Relaxed surfaces of PtGeS (Pca21)

Miller indices refer to the conventional cell with roughly a = 5.8 Å, b = 5.9 Å, c = 5.8 Å. A slab's termination, or an adsorbate's site, needn't be the most stable one. Unless it was free, the lattice is the bulk crystal's, which may come from another functional.

A (010) slab (8 Ge, 8 Pt and 8 S atoms), relaxed in r2SCAN+rVV10:
24
Lattice="5.849 0 0 0 5.8763 0 0 0 24.4323" pbc="T T F"
S 5.11 0.675 7.085
S 2.186 2.263 7.085
Pt 2.925 0.056 7.848
Pt 0 2.882 7.848
Ge 3.566 3.602 8.378
Ge 0.641 5.213 8.378
Ge 3.625 0.686 10.07
Ge 0.701 2.252 10.07
Pt 2.937 2.95 10.699
Pt 0.012 5.865 10.699
S 5.198 3.612 11.362
S 2.274 5.202 11.362
S 5.198 0.674 13.071
S 2.274 2.264 13.071
Pt 2.937 0.011 13.733
Pt 0.012 2.927 13.733
Ge 3.625 3.624 14.362
Ge 0.701 5.19 14.362
Ge 3.566 0.664 16.055
Ge 0.641 2.274 16.055
Pt 2.925 2.994 16.584
Pt 0 5.82 16.584
S 5.11 3.614 17.348
S 2.186 5.201 17.348
